Relaxed point defects in Li4CaSi2S2 (P-3m1)

Each is one defect in a periodic cell, named by the atoms that it adds and removes. Nearby atoms may have rearranged, and its site needn't be the most stable one. Unless it was free, the lattice is the bulk crystal's, which may come from another functional.

One S vacancy (Ca7Li28S13Si14), relaxed in r2SCAN:
62
Lattice="7.8089 6.7627 0 1.9522 -10.1441 0 5.8567 16.9069 -12.1922" pbc="T T T"
Si 9.764 12.399 -11.667
Si 13.666 12.396 -11.669
Si 7.808 15.777 -11.667
Si 11.711 15.782 -11.667
Si 9.763 19.163 -11.669
Si 13.663 19.162 -11.669
Si 7.809 9.017 -11.641
Li 9.771 7.882 -10.203
Li 7.81 11.284 -10.203
Li 11.717 11.271 -10.213
Li 5.855 14.649 -10.213
Li 13.654 14.647 -10.203
Li 9.761 14.653 -10.211
Li 11.711 18.037 -10.213
Li 5.855 5.632 -8.66
Li 9.764 5.63 -8.659
Li 7.809 9.017 -8.662
Li 11.717 9.018 -8.66
Li 5.854 12.401 -8.66
Li 9.765 12.404 -8.659
Li 11.707 15.78 -8.659
S 5.858 1.128 -7.78
S 7.808 4.509 -7.78
S 5.855 7.889 -7.784
S 9.763 7.889 -7.784
S 7.809 11.273 -7.784
S 11.714 11.27 -7.78
S 9.761 14.653 -7.779
Ca 5.857 3.381 -6.084
Ca 9.761 3.382 -6.087
Ca 3.904 6.762 -6.087
Ca 7.81 6.756 -6.115
Ca 11.714 6.762 -6.087
Ca 5.851 10.147 -6.115
Ca 9.767 10.148 -6.115
S 5.877 -1.13 -4.409
S 7.818 2.237 -4.408
S 3.885 2.255 -4.408
S 5.867 5.652 -4.408
S 9.753 5.655 -4.409
S 9.749 12.382 -4.409
Li 9.761 1.035 -3.559
Li 5.937 7.936 -3.559
Li 9.681 7.937 -3.559
Li 3.904 -2.254 -3.529
Li 5.853 1.125 -3.526
Li 3.905 4.513 -3.526
Li 7.813 4.506 -3.526
Li 3.875 -4.522 -1.989
Li 1.956 -1.095 -1.989
Li 5.883 -1.146 -1.989
Li 3.873 2.237 -1.99
Li 7.84 2.236 -1.99
Li 5.857 5.672 -1.99
Li 9.761 -1.127 -1.926
Si 1.953 -5.642 -0.515
Si 5.856 -5.635 -0.535
Si 3.904 -2.254 -0.532
Si 7.814 -2.25 -0.515
Si 1.946 1.13 -0.515
Si 5.857 1.126 -0.535
Si 7.81 4.509 -0.535
